Relaxed point defects in InN (P63mc)

Each is one defect in a periodic cell, named by the atoms that it adds and removes. Nearby atoms may have rearranged, and its site needn't be the most stable one. Unless it was free, the lattice is the bulk crystal's, which may come from another functional.

One interstitial In atom (In55N54, charge +3), loosely relaxed in r2SCAN+rVV10:
109
Lattice="10.5855 0 0 5.2927 9.1673 0 0 0 17.2241" pbc="T T T"
In 7.054 0.021 0.005
In 5.292 3.054 0.031
In 8.816 3.052 0.031
In 3.547 6.095 0.005
In 7.052 6.11 0.031
In 10.553 6.091 0.007
In 1.759 1.012 1.039
N 0.058 0.032 2.101
N 3.454 0.034 2.098
N 1.758 2.969 2.096
N 5.311 3.065 2.176
N 8.786 3.066 2.176
N 7.049 6.073 2.177
N 10.574 6.103 2.154
N 14.106 6.104 2.153
N 12.342 9.161 2.153
In 7.048 2.025 2.914
In 5.279 5.089 2.914
In 8.815 5.087 2.918
In 12.34 5.094 2.887
In 10.585 8.135 2.889
In 14.098 8.137 2.891
In 3.64 2.099 3.024
In 10.457 2.098 3.023
In 7.048 8.004 3.024
N 12.349 5.08 5.023
N 10.572 8.157 5.025
N 14.126 8.158 5.025
N 3.528 2.039 5.115
N 7.055 2.034 5.057
N 10.584 2.04 5.115
N 5.287 5.097 5.057
N 8.824 5.096 5.06
N 7.057 8.149 5.115
In 1.763 1.02 5.828
In 5.306 1.01 5.809
In 8.804 1.011 5.809
In 3.526 4.093 5.809
In 7.054 4.075 5.78
In 10.585 4.093 5.81
In 5.277 7.122 5.81
In 8.835 7.123 5.81
In 12.349 7.131 5.752
N 5.292 1.019 7.946
N 8.831 1.02 7.945
N 3.528 4.076 7.946
N 7.061 4.078 7.926
N 10.594 4.075 7.947
N 5.297 7.14 7.946
N 8.825 7.141 7.947
N 12.354 7.134 7.909
N 1.768 1.023 7.966
In 7.061 0.008 8.634
In 5.3 3.06 8.641
In 8.821 3.061 8.642
In 3.537 6.113 8.634
In 7.061 6.111 8.642
In 10.584 6.113 8.634
In 0.004 0.004 8.668
In 3.532 0.004 8.668
In 1.768 3.059 8.668
N 0.007 0.005 10.822
N 3.538 0.006 10.822
N 7.066 0.026 10.785
N 1.773 3.064 10.822
N 5.306 3.064 10.792
N 8.826 3.065 10.792
N 3.555 6.108 10.786
N 7.067 6.114 10.793
N 10.579 6.109 10.787
In 12.36 7.137 11.387
In 1.772 1.025 11.503
In 5.302 1.038 11.487
In 8.83 1.038 11.488
In 3.549 4.074 11.488
In 7.066 4.081 11.487
In 10.583 4.075 11.488
In 5.313 7.129 11.488
In 8.819 7.13 11.489
N 12.351 7.129 13.532
N 1.764 1.017 13.68
N 5.288 1.028 13.671
N 8.825 1.029 13.673
N 3.536 4.063 13.672
N 7.056 4.071 13.655
N 10.577 4.064 13.673
N 5.307 7.126 13.674
N 8.809 7.126 13.674
In 12.35 5.129 14.23
In 10.618 8.128 14.23
In 14.083 8.129 14.229
In 3.522 2.031 14.354
In 7.056 2.045 14.353
In 10.592 2.032 14.356
In 5.301 5.085 14.354
In 8.811 5.085 14.353
In 7.058 8.156 14.358
N 12.34 5.275 16.397
N 10.739 8.046 16.397
N 13.954 8.054 16.395
N 7.053 2.042 16.529
N 5.297 5.085 16.53
N 8.804 5.083 16.53
N 3.452 1.992 16.605
N 10.66 1.988 16.614
N 7.053 8.241 16.618
In 12.352 3.359 17.033
In 9.089 9.018 17.036
In 15.605 9.011 17.037

One interstitial In atom (In55N54, charge +1), loosely relaxed in r2SCAN+rVV10:
109
Lattice="10.5855 0 0 5.2927 9.1673 0 0 0 17.2241" pbc="T T T"
N 3.575 0.025 2.088
N 6.996 0.036 2.095
N 10.574 0.001 2.126
N 5.27 3.042 2.144
N 1.811 3.087 2.093
N 8.742 3.1 2.083
N 3.532 6.046 2.094
N 7.054 6.003 2.075
N 10.588 6.114 2.135
In 7.218 8.01 2.581
In 10.561 2.259 2.661
In 13.914 8.037 2.692
In 3.516 2.029 2.86
In 7.032 2.047 2.851
In 5.285 5.063 2.855
In 8.835 5.098 2.862
In 12.346 5.094 2.854
In 10.579 8.144 2.856
In 0.057 0.004 4.263
N 10.598 2.028 5
N 3.574 2.063 5.014
N 7.024 2.077 5.007
N 5.312 5.046 5.01
N 8.843 5.102 5.017
N 12.381 5.113 5.014
N 7.059 8.165 5.049
N 10.621 8.163 5.014
N 14.189 8.19 5
In 5.302 1.021 5.759
In 3.538 4.081 5.76
In 7.087 4.09 5.76
In 10.615 4.115 5.755
In 8.871 7.132 5.752
In 12.368 7.138 5.756
In 8.667 1.144 5.917
In 5.325 6.927 5.94
In 1.942 1.12 5.952
N 5.308 1.025 7.912
N 3.543 4.082 7.913
N 7.076 4.084 7.915
N 10.606 4.073 7.904
N 8.833 7.143 7.904
N 12.375 7.142 7.905
N 1.791 1.034 8.041
N 8.824 1.033 8.007
N 5.306 7.119 8.026
In 5.308 3.062 8.625
In 10.6 6.118 8.616
In 0.006 0.002 8.677
In 8.838 3.091 8.668
In 12.369 3.095 8.678
In 7.102 6.105 8.675
In 14.101 6.098 8.677
In 8.867 9.158 8.674
In 12.337 9.161 8.668
N 0.01 0.007 10.814
N 3.549 0.007 10.811
N 7.069 0.01 10.804
N 1.78 3.07 10.814
N 5.308 3.067 10.774
N 8.839 3.069 10.804
N 3.54 6.12 10.812
N 7.078 6.121 10.809
N 10.601 6.121 10.767
In 1.779 1.027 11.489
In 5.309 1.038 11.491
In 8.835 1.031 11.499
In 3.55 4.082 11.493
In 7.068 4.081 11.485
In 10.602 4.091 11.491
In 5.31 7.139 11.5
In 8.844 7.139 11.494
In 12.358 7.14 11.49
N 5.299 1.021 13.64
N 3.533 4.076 13.64
N 7.065 4.077 13.636
N 10.596 4.074 13.64
N 8.827 7.135 13.644
N 12.358 7.133 13.64
N 1.767 1.015 13.652
N 8.826 1.022 13.657
N 5.301 7.13 13.66
In 3.537 2.041 14.322
In 7.057 2.045 14.329
In 10.593 2.044 14.339
In 5.299 5.084 14.325
In 8.834 5.096 14.315
In 12.356 5.098 14.327
In 7.068 8.147 14.348
In 10.595 8.15 14.326
In 14.118 8.148 14.338
N 3.536 2.045 16.475
N 7.043 2.049 16.484
N 10.586 2.05 16.521
N 5.291 5.071 16.479
N 8.843 5.098 16.465
N 12.344 5.104 16.481
N 7.069 8.137 16.539
N 10.594 8.138 16.479
N 14.108 8.146 16.515
In 3.564 0.02 17.144
In 10.583 0.004 17.135
In 8.797 3.074 17.148
In 7.062 6.062 17.134
In 7.041 0.02 17.157
In 1.79 3.074 17.153
In 5.287 3.052 17.213
In 3.536 6.089 17.156
In 10.59 6.114 17.197

One interstitial In atom (In55N54, charge +2, atomic moments summing to 0.7 μB), loosely relaxed in r2SCAN+rVV10:
109
Lattice="10.5855 0 0 5.2927 9.1673 0 0 0 17.2241" pbc="T T T"
In 7.053 0.02 0.008
In 5.291 3.053 0.03
In 8.818 3.051 0.03
In 3.546 6.096 0.009
In 7.052 6.111 0.031
In 10.555 6.092 0.011
In 1.76 1.013 1.046
N 0.057 0.033 2.111
N 3.462 0.035 2.107
N 1.762 2.978 2.105
N 5.316 3.069 2.179
N 8.79 3.069 2.179
N 7.053 6.076 2.179
N 10.578 6.106 2.158
N 14.109 6.108 2.157
N 12.345 9.163 2.157
In 7.052 2.026 2.91
In 5.281 5.092 2.912
In 8.819 5.09 2.915
In 12.344 5.095 2.889
In 10.586 8.139 2.889
In 14.102 8.141 2.892
In 3.641 2.101 3.021
In 10.464 2.101 3.022
In 7.052 8.01 3.023
N 12.349 5.082 5.03
N 10.574 8.156 5.03
N 14.124 8.157 5.032
N 3.529 2.04 5.117
N 7.056 2.034 5.058
N 10.583 2.041 5.118
N 5.288 5.097 5.059
N 8.824 5.097 5.062
N 7.057 8.148 5.118
In 1.763 1.019 5.822
In 5.306 1.01 5.804
In 8.805 1.011 5.806
In 3.526 4.093 5.805
In 7.055 4.075 5.775
In 10.585 4.094 5.807
In 5.276 7.123 5.806
In 8.836 7.123 5.807
In 12.348 7.131 5.753
N 5.291 1.019 7.944
N 8.829 1.019 7.945
N 3.527 4.075 7.944
N 7.06 4.078 7.924
N 10.593 4.075 7.946
N 5.296 7.139 7.945
N 8.824 7.14 7.946
N 12.352 7.133 7.912
N 1.767 1.023 7.963
In 7.06 0.007 8.63
In 5.299 3.06 8.638
In 8.82 3.06 8.639
In 3.536 6.112 8.631
In 7.06 6.111 8.639
In 10.583 6.112 8.633
In 0.003 0.003 8.665
In 3.531 0.004 8.664
In 1.767 3.059 8.665
N 0.005 0.004 10.817
N 3.536 0.005 10.817
N 7.064 0.025 10.78
N 1.771 3.062 10.817
N 5.304 3.063 10.788
N 8.824 3.064 10.789
N 3.553 6.107 10.781
N 7.065 6.111 10.789
N 10.576 6.108 10.783
In 12.358 7.136 11.387
In 1.77 1.023 11.506
In 5.3 1.036 11.487
In 8.827 1.036 11.488
In 3.547 4.073 11.487
In 7.064 4.079 11.49
In 10.581 4.074 11.489
In 5.311 7.128 11.488
In 8.817 7.129 11.489
N 12.35 7.128 13.528
N 1.763 1.015 13.677
N 5.288 1.026 13.665
N 8.823 1.028 13.667
N 3.535 4.063 13.665
N 7.055 4.07 13.654
N 10.576 4.064 13.668
N 5.305 7.123 13.667
N 8.809 7.124 13.668
In 12.349 5.128 14.234
In 10.617 8.127 14.235
In 14.084 8.128 14.235
In 3.523 2.032 14.361
In 7.055 2.043 14.358
In 10.59 2.032 14.363
In 5.3 5.085 14.359
In 8.811 5.085 14.358
In 7.056 8.152 14.365
N 12.34 5.274 16.397
N 10.737 8.047 16.397
N 13.955 8.054 16.396
N 7.053 2.04 16.531
N 5.296 5.084 16.531
N 8.805 5.083 16.532
N 3.458 1.995 16.601
N 10.654 1.991 16.608
N 7.052 8.233 16.612
In 12.352 3.357 17.04
In 9.086 9.018 17.042
In 15.608 9.014 17.048

N in place of one In atom (In53N55, charge +2), loosely relaxed in r2SCAN+rVV10:
108
Lattice="10.5855 0 0 5.2927 9.1673 0 0 0 17.2241" pbc="T T T"
In 10.587 0.13 0.045
In 8.944 2.977 0.049
In 1.865 3.106 0.02
In 7.082 6.116 0.019
In 12.343 9.154 -0.001
N 1.855 3.098 2.114
N 3.521 0.032 2.158
N 5.407 3.082 2.151
N 7.098 6.131 2.186
N 10.617 6.079 2.158
N 3.612 6.182 2.15
N 12.307 9.136 2.164
N 10.401 0.548 2.452
N 9.212 2.613 2.45
In 3.538 2.101 2.82
In 12.414 5.053 2.822
In 7.019 1.956 2.916
In 5.326 5.105 2.887
In 8.892 5.078 2.891
In 10.531 8.111 2.874
In 14.024 8.139 2.92
In 7.081 8.21 2.891
N 10.055 1.722 3.086
N 10.407 1.928 4.41
N 3.492 2.033 4.992
N 7.005 2.018 5.044
N 5.261 5.071 5.035
N 8.766 5.055 5.01
N 12.331 5.055 4.993
N 7.001 8.111 5.011
N 10.541 8.118 5.026
N 14.073 8.106 5.047
In 1.727 0.993 5.595
In 10.548 4.044 5.594
In 8.7 0.944 5.748
In 5.218 0.983 5.755
In 3.501 4.054 5.756
In 7.005 4.057 5.774
In 5.256 7.087 5.775
In 8.776 7.099 5.75
In 12.283 7.074 5.756
N 1.709 1.02 7.766
N 10.565 4.014 7.766
N 5.268 1.003 7.899
N 8.818 1.01 7.866
N 3.516 4.06 7.907
N 7.041 4.061 7.916
N 5.278 7.113 7.916
N 8.792 7.107 7.894
N 12.329 7.105 7.901
In 5.277 3.039 8.63
In 8.81 3.046 8.605
In 12.328 3.036 8.578
In 7.036 6.093 8.648
In 10.561 6.068 8.587
In 14.098 6.095 8.629
In 12.324 9.145 8.612
In 5.286 9.152 8.605
In 8.779 9.157 8.587
N 1.762 3.048 10.738
N 0.013 0.003 10.755
N 7.074 0.002 10.757
N 5.305 3.052 10.778
N 8.835 3.055 10.755
N 3.537 6.113 10.777
N 7.06 6.107 10.798
N 10.585 6.105 10.751
N 8.823 9.159 10.751
In 1.775 1.015 11.481
In 5.306 1.014 11.473
In 8.834 1.019 11.477
In 3.532 4.07 11.463
In 7.071 4.064 11.493
In 10.594 4.074 11.482
In 5.296 7.137 11.492
In 8.823 7.123 11.504
In 12.357 7.132 11.472
N 1.799 1.01 13.647
N 5.333 1.014 13.643
N 8.855 1.028 13.645
N 3.547 4.074 13.625
N 10.605 4.091 13.648
N 12.375 7.151 13.643
N 7.082 4.064 13.663
N 5.306 7.14 13.661
N 8.818 7.117 13.697
In 3.567 2.042 14.339
In 10.626 2.048 14.328
In 5.31 5.093 14.34
In 12.383 5.107 14.338
In 7.095 2.033 14.375
In 8.837 5.067 14.403
In 10.602 8.147 14.353
In 7.052 8.158 14.403
In 14.139 8.167 14.373
N 3.605 2.048 16.495
N 10.689 2.087 16.492
N 5.334 5.108 16.51
N 12.404 5.14 16.494
N 10.587 8.141 16.524
N 7.141 2.039 16.578
N 8.85 5.034 16.625
N 7.03 8.188 16.624
N 14.165 8.206 16.575
In 3.553 0.033 17.22
In 5.353 3.076 17.21
In 3.582 6.14 17.209
In 10.633 6.105 17.221

N in place of one In atom (In53N55, charge -2), loosely relaxed in r2SCAN+rVV10:
108
Lattice="10.5855 0 0 5.2927 9.1673 0 0 0 17.2241" pbc="T T T"
In 3.549 0.09 0.04
In 8.856 2.942 0.025
In 1.82 3.023 0.027
In 5.356 3.1 0.008
In 10.55 6.093 0.002
In 6.977 6.217 0.005
N 0.465 0.273 0.242
N 0.121 0.076 1.603
N 7.064 0.04 2.113
N 3.565 6.101 2.113
N 3.589 0.05 2.179
N 1.829 3.082 2.169
N 5.337 3.085 2.162
N 8.857 3.053 2.166
N 10.611 6.128 2.162
N 7.07 6.153 2.151
In 14.154 8.175 2.598
In 10.646 2.045 2.793
In 8.835 5.108 2.839
In 7.091 8.206 2.782
In 7.08 2.047 2.874
In 3.581 2.074 2.903
In 5.315 5.116 2.869
In 12.38 5.121 2.863
In 10.626 8.162 2.868
N 14.181 8.192 4.827
N 10.619 2.036 4.958
N 7.076 2.052 5.032
N 5.313 5.108 5.028
N 8.839 5.107 5.005
N 12.38 5.114 5.022
N 7.07 8.186 4.951
N 10.616 8.169 5.026
N 3.562 2.061 5.054
In 1.789 1.036 5.728
In 8.853 1.021 5.685
In 7.079 4.09 5.742
In 10.607 4.084 5.713
In 5.309 7.162 5.682
In 8.835 7.15 5.712
In 12.411 7.168 5.678
In 5.317 1.03 5.76
In 3.548 4.096 5.758
N 1.769 1.022 7.891
N 5.295 1.016 7.92
N 8.832 1.012 7.855
N 3.526 4.08 7.918
N 7.062 4.079 7.904
N 10.589 4.071 7.879
N 5.292 7.146 7.853
N 8.82 7.136 7.878
N 12.362 7.139 7.857
In 0.004 0.004 8.609
In 7.07 -0.001 8.605
In 8.827 3.046 8.606
In 5.293 3.058 8.614
In 12.343 3.054 8.628
In 7.051 6.124 8.605
In 10.585 6.112 8.605
In 14.12 6.125 8.604
In 8.815 9.163 8.628
N 5.278 3.048 10.767
N 8.806 3.031 10.765
N 12.327 3.041 10.792
N 7.028 6.113 10.764
N 10.543 6.083 10.783
N 14.101 6.116 10.762
N 8.8 9.152 10.791
N 12.347 9.154 10.764
N 15.872 9.165 10.768
In 1.747 1.006 11.526
In 5.286 1.008 11.471
In 8.816 1 11.508
In 10.556 4.04 11.538
In 3.515 4.076 11.47
In 7.047 4.07 11.471
In 5.274 7.137 11.506
In 8.781 7.119 11.536
In 12.321 7.114 11.477
N 5.273 0.995 13.631
N 3.499 4.067 13.63
N 7.024 4.055 13.628
N 12.274 7.083 13.625
N 1.74 0.988 13.704
N 8.796 0.967 13.672
N 10.528 3.965 13.735
N 5.237 7.133 13.668
N 8.712 7.121 13.728
In 3.526 2.034 14.347
In 7.039 2.022 14.342
In 5.27 5.086 14.342
In 10.528 8.124 14.35
In 8.771 5.058 14.415
In 12.3 5.052 14.351
In 14.036 8.1 14.435
In 10.549 1.906 14.497
In 6.939 8.158 14.507
N 7.065 2.02 16.501
N 3.592 2.085 16.506
N 12.279 5.017 16.511
N 5.28 5.115 16.501
N 10.483 8.13 16.511
N 14.014 8.091 16.542
N 8.763 5.056 16.584
N 10.759 1.498 16.865
N 6.714 8.614 16.891
In 14.065 6.1 17.166
In 12.319 9.134 17.166

N in place of one In atom (In53N55, charge +3, atomic moments summing to 0.7 μB), loosely relaxed in r2SCAN+rVV10:
108
Lattice="10.5855 0 0 5.2927 9.1673 0 0 0 17.2241" pbc="T T T"
In 10.58 0.111 0.035
In 8.923 2.979 0.034
In 7.077 6.11 0.007
N 2.04 3.206 2.027
N 5.39 3.079 2.143
N 3.607 6.17 2.143
N 3.515 0.012 2.15
N 7.092 6.12 2.174
N 10.599 6.08 2.151
N 12.316 9.139 2.158
N 10.436 0.565 2.43
N 9.242 2.63 2.428
In 3.614 2.03 2.866
In 7.027 1.956 2.912
In 5.329 5.104 2.896
In 8.877 5.082 2.899
In 12.396 5.157 2.866
In 10.541 8.113 2.877
In 14.036 8.148 2.913
In 7.085 8.183 2.901
N 10.086 1.74 3.065
N 10.431 1.943 4.391
N 3.48 2.028 5.004
N 7.009 2.022 5.035
N 12.323 5.049 5.005
N 5.254 5.065 5.036
N 8.76 5.056 5.013
N 6.999 8.104 5.014
N 10.542 8.119 5.024
N 14.08 8.109 5.036
In 1.72 0.975 5.627
In 10.533 4.051 5.629
In 8.705 0.947 5.748
In 5.225 0.981 5.767
In 3.501 4.053 5.775
In 7.001 4.058 5.785
In 5.253 7.082 5.786
In 8.778 7.099 5.762
In 12.287 7.083 5.767
N 1.707 1.02 7.785
N 10.563 4.017 7.786
N 5.266 1.006 7.903
N 8.817 1.012 7.864
N 3.511 4.059 7.915
N 7.037 4.062 7.921
N 5.275 7.112 7.921
N 8.792 7.108 7.899
N 12.33 7.107 7.904
In 5.274 3.041 8.64
In 8.804 3.046 8.614
In 12.326 3.036 8.595
In 10.56 6.074 8.6
In 14.096 6.095 8.639
In 12.324 9.147 8.618
In 8.78 9.156 8.599
In 15.865 9.15 8.614
In 7.034 6.094 8.655
N 0.009 0.003 10.761
N 7.07 0.002 10.761
N 1.759 3.047 10.75
N 5.301 3.052 10.786
N 8.832 3.055 10.761
N 3.533 6.113 10.786
N 7.057 6.108 10.802
N 10.583 6.108 10.76
N 8.821 9.16 10.759
In 1.771 1.013 11.483
In 5.302 1.014 11.474
In 8.83 1.019 11.476
In 3.529 4.069 11.467
In 7.068 4.066 11.493
In 10.589 4.075 11.483
In 5.294 7.137 11.492
In 8.819 7.124 11.505
In 12.355 7.134 11.475
N 5.33 1.012 13.65
N 8.848 1.023 13.646
N 3.543 4.071 13.634
N 1.796 1.008 13.653
N 7.079 4.063 13.664
N 10.603 4.091 13.653
N 5.303 7.138 13.664
N 8.815 7.116 13.7
N 12.373 7.149 13.65
In 3.566 2.038 14.327
In 10.617 2.044 14.306
In 5.309 5.091 14.332
In 12.379 5.109 14.327
In 10.597 8.144 14.346
In 7.092 2.033 14.365
In 8.832 5.067 14.394
In 7.049 8.153 14.395
In 14.138 8.165 14.366
N 3.601 2.04 16.505
N 10.662 2.07 16.482
N 5.328 5.102 16.506
N 12.399 5.139 16.505
N 10.585 8.137 16.521
N 7.132 2.031 16.574
N 8.845 5.031 16.621
N 7.026 8.182 16.622
N 14.157 8.201 16.574
In 1.835 3.086 17.118
In 3.55 0.014 17.21
In 5.355 3.074 17.195
In 3.586 6.141 17.196
In 10.618 6.107 17.21
In 12.339 9.151 17.215

N in place of one In atom (In53N55, charge +1, atomic moments summing to 0.8 μB), loosely relaxed in r2SCAN+rVV10:
108
Lattice="10.5855 0 0 5.2927 9.1673 0 0 0 17.2241" pbc="T T T"
In 3.556 0.03 0.004
In 1.87 3.109 0.025
In 5.361 3.074 0.001
In 3.587 6.149 0.001
In 7.087 6.119 0.029
In 10.633 6.104 0.004
In 12.349 9.157 0.019
In 10.6 0.145 0.098
In 8.958 2.978 0.102
N 1.87 3.106 2.117
N 3.518 0.027 2.161
N 5.418 3.074 2.162
N 7.106 6.132 2.194
N 10.61 6.068 2.162
N 3.615 6.194 2.161
N 12.287 9.116 2.173
N 10.413 0.516 2.437
N 9.173 2.608 2.444
In 3.549 2.096 2.826
In 12.42 5.065 2.827
In 7.051 1.945 2.93
In 8.893 5.026 2.878
In 5.327 5.103 2.885
In 10.524 8.1 2.878
In 7.05 8.233 2.881
In 14.055 8.178 2.92
N 10.164 1.785 3.034
N 10.427 1.939 4.427
N 3.493 2.03 4.998
N 8.764 5.043 5.006
N 5.264 5.071 5.038
N 12.332 5.059 4.998
N 6.993 8.116 5.008
N 10.526 8.107 5.034
N 6.99 2.004 5.067
N 14.06 8.102 5.059
In 1.701 1.012 5.565
In 10.554 4.018 5.564
In 8.747 0.97 5.709
In 3.501 4.052 5.748
In 8.76 7.088 5.737
In 5.215 0.975 5.755
In 7.004 4.044 5.766
In 5.245 7.094 5.765
In 12.283 7.079 5.752
N 1.702 1.02 7.754
N 10.56 4.013 7.752
N 5.257 0.997 7.907
N 8.811 1.008 7.856
N 3.512 4.059 7.905
N 7.036 4.058 7.917
N 5.273 7.112 7.915
N 8.783 7.102 7.889
N 12.32 7.102 7.905
In 5.273 3.034 8.623
In 8.809 3.039 8.594
In 12.321 3.034 8.565
In 7.028 6.089 8.642
In 10.552 6.063 8.576
In 14.091 6.096 8.623
In 12.326 9.147 8.599
In 8.765 9.153 8.578
In 15.862 9.156 8.594
N 12.343 3.047 10.731
N 10.58 6.106 10.746
N 8.817 9.158 10.748
N 0.009 0.002 10.752
N 7.07 0.003 10.752
N 5.3 3.051 10.776
N 8.832 3.055 10.752
N 3.532 6.112 10.775
N 7.055 6.105 10.797
In 1.77 1.015 11.479
In 5.302 1.011 11.469
In 8.83 1.018 11.477
In 3.527 4.068 11.46
In 7.068 4.062 11.492
In 10.59 4.074 11.478
In 5.291 7.138 11.492
In 8.818 7.123 11.503
In 12.352 7.135 11.469
N 1.796 1.012 13.645
N 5.335 1.016 13.641
N 8.856 1.029 13.645
N 3.545 4.074 13.623
N 10.604 4.093 13.644
N 12.378 7.154 13.641
N 7.081 4.063 13.662
N 5.304 7.141 13.662
N 8.816 7.117 13.694
In 3.567 2.04 14.341
In 10.624 2.052 14.342
In 5.309 5.092 14.346
In 12.381 5.111 14.341
In 7.098 2.034 14.389
In 8.836 5.067 14.411
In 10.602 8.148 14.356
In 7.051 8.16 14.41
In 14.14 8.171 14.389
N 3.612 2.048 16.494
N 10.693 2.092 16.495
N 5.336 5.108 16.514
N 12.41 5.147 16.494
N 10.592 8.142 16.522
N 7.154 2.043 16.585
N 8.851 5.031 16.622
N 7.03 8.19 16.621
N 14.178 8.217 16.584

N in place of one In atom (In53N55, charge -1, atomic moments summing to 0.7 μB), loosely relaxed in r2SCAN+rVV10:
108
Lattice="10.5855 0 0 5.2927 9.1673 0 0 0 17.2241" pbc="T T T"
In 8.841 2.931 0.034
In 1.821 3.03 0.029
In 5.352 3.099 0.006
In 10.543 6.087 0.002
In 3.559 0.097 0.052
N 0.496 0.317 0.28
N 0.169 0.129 1.648
N 7.067 0.034 2.112
N 3.562 6.111 2.112
N 7.064 6.146 2.141
N 3.597 0.052 2.19
N 1.832 3.091 2.172
N 5.332 3.083 2.162
N 8.84 3.055 2.174
N 10.603 6.124 2.163
In 14.168 8.186 2.596
In 10.639 2.085 2.795
In 8.825 5.108 2.837
In 7.111 8.189 2.771
In 7.07 2.039 2.873
In 3.581 2.077 2.905
In 5.308 5.115 2.861
In 12.381 5.132 2.86
In 10.634 8.157 2.867
N 14.175 8.191 4.827
N 7.063 8.185 4.938
N 7.069 2.048 5.031
N 10.615 2.035 4.953
N 5.308 5.106 5.022
N 8.83 5.106 5.004
N 12.375 5.113 5.019
N 10.611 8.167 5.024
N 3.557 2.06 5.055
In 1.785 1.034 5.725
In 8.847 1.02 5.683
In 7.071 4.087 5.739
In 10.602 4.087 5.71
In 8.831 7.149 5.707
In 5.303 7.16 5.677
In 12.408 7.167 5.676
In 5.312 1.027 5.76
In 3.544 4.096 5.756
N 5.291 7.144 7.845
N 1.767 1.02 7.884
N 5.293 1.015 7.918
N 8.83 1.012 7.85
N 3.524 4.079 7.915
N 7.06 4.078 7.9
N 10.587 4.07 7.872
N 8.816 7.135 7.871
N 12.36 7.138 7.852
In 0.002 0.002 8.607
In 8.825 3.047 8.605
In 5.293 3.057 8.615
In 12.341 3.053 8.627
In 7.049 6.122 8.604
In 10.585 6.111 8.603
In 14.119 6.125 8.604
In 8.815 9.162 8.627
In 12.363 9.166 8.606
N 5.279 3.048 10.766
N 8.808 3.033 10.762
N 12.329 3.038 10.788
N 7.031 6.113 10.759
N 10.549 6.083 10.78
N 14.103 6.116 10.759
N 8.803 9.151 10.786
N 12.349 9.154 10.762
N 15.874 9.165 10.763
In 1.749 1.001 11.528
In 5.288 1.007 11.472
In 8.819 1.001 11.506
In 10.559 4.039 11.538
In 3.516 4.075 11.472
In 7.047 4.07 11.472
In 5.277 7.136 11.506
In 8.783 7.117 11.535
In 12.326 7.115 11.481
N 5.274 0.991 13.633
N 3.496 4.061 13.631
N 7.024 4.052 13.628
N 12.278 7.083 13.632
N 1.745 0.975 13.706
N 8.797 0.967 13.67
N 10.532 3.958 13.736
N 5.239 7.128 13.666
N 8.72 7.112 13.726
In 3.526 2.028 14.348
In 7.039 2.019 14.342
In 5.268 5.082 14.341
In 12.302 5.049 14.352
In 8.773 5.05 14.414
In 10.528 8.121 14.351
In 14.044 8.102 14.435
In 10.556 1.896 14.491
In 6.944 8.144 14.518
N 7.057 2.012 16.503
N 3.584 2.085 16.508
N 12.276 5.02 16.514
N 5.275 5.112 16.5
N 10.477 8.124 16.516
N 14.033 8.1 16.545
N 8.767 5.034 16.584
N 10.738 1.521 16.874
N 6.723 8.646 16.915
In 14.066 6.105 17.164
In 6.981 6.21 17.213
In 12.322 9.125 17.164

In in place of one N atom (In55N53, charge +2, atomic moments summing to 1.3 μB), loosely relaxed in r2SCAN+rVV10:
108
Lattice="10.5855 0 0 5.2927 9.1673 0 0 0 17.2241" pbc="T T T"
In 5.256 3.03 0.014
In 3.506 6.058 0.011
In 7.049 6.078 0.021
In 10.564 6.093 0.01
In 8.817 9.133 0.007
In 10.349 1.849 1.842
N 8.636 3.101 1.985
N 5.266 8.926 1.966
N 5.229 3.016 2.171
N 3.489 6.04 2.167
N 7.044 6.073 2.174
N 10.557 6.084 2.168
N 8.8 9.128 2.165
N 12.339 9.134 2.157
N 12.236 2.976 2.298
In 7.008 2.005 2.844
In 14.087 8.086 2.844
In 3.504 1.977 2.888
In 5.276 5.056 2.87
In 8.809 5.057 2.877
In 12.306 5.09 2.888
In 7.042 8.113 2.867
In 10.569 8.122 2.869
In 10.902 2.299 4.376
N 7.091 2.069 5.018
N 5.294 5.086 5.032
N 8.793 5.16 5.044
N 7.083 8.11 5.033
N 10.618 8.177 5.038
N 14.159 8.154 5.013
N 3.581 2.04 5.061
N 12.395 5.171 5.061
In 8.699 0.938 5.81
In 5.343 1.033 5.78
In 3.54 4.088 5.778
In 7.061 4.106 5.765
In 5.319 7.109 5.758
In 8.853 7.17 5.772
In 12.384 7.191 5.78
In 2.008 0.853 5.948
In 10.574 4.426 5.954
N 5.332 1.042 7.931
N 8.863 1.057 7.916
N 3.537 4.095 7.926
N 7.071 4.098 7.916
N 5.308 7.154 7.909
N 8.852 7.163 7.93
N 12.375 7.177 7.933
N 1.819 1.022 8.035
N 10.603 4.143 8.031
In 5.305 3.085 8.638
In 3.549 6.131 8.635
In 7.074 6.137 8.625
In 0.021 0.004 8.66
In 3.597 0.008 8.709
In 7.087 0.033 8.681
In 1.789 3.085 8.672
In 8.822 3.094 8.659
In 10.612 6.19 8.714
N 3.546 0.033 10.835
N 7.086 0.035 10.818
N 10.601 0.029 10.803
N 1.783 3.086 10.816
N 5.307 3.084 10.786
N 8.838 3.085 10.801
N 3.546 6.138 10.783
N 7.075 6.141 10.772
N 10.606 6.14 10.834
In 1.773 1.054 11.515
In 5.312 1.055 11.504
In 8.851 1.057 11.52
In 3.551 4.107 11.504
In 7.066 4.109 11.485
In 10.604 4.093 11.515
In 5.311 7.151 11.485
In 8.833 7.156 11.489
In 12.375 7.155 11.501
N 7.053 4.073 13.643
N 5.294 7.124 13.644
N 8.836 7.133 13.623
N 12.331 7.108 13.646
N 1.744 1.026 13.687
N 5.269 1.003 13.65
N 8.824 1.018 13.687
N 10.583 4.047 13.688
N 3.531 4.072 13.665
In 7.024 2.027 14.314
In 8.818 5.112 14.309
In 7.081 8.13 14.302
In 14.089 8.121 14.305
In 3.526 2.034 14.359
In 10.576 2.025 14.412
In 5.297 5.092 14.366
In 12.349 5.082 14.359
In 10.585 8.139 14.362
N 3.503 2.001 16.532
N 6.966 1.98 16.465
N 5.281 5.065 16.532
N 8.807 5.134 16.457
N 12.32 5.062 16.533
N 7.116 8.074 16.452
N 10.572 8.118 16.523
N 14.037 8.063 16.456
N 10.532 1.975 16.721
In 8.635 3.129 17.038
In 5.287 8.911 17.019
In 1.806 3.063 17.206
In 12.331 9.132 17.217
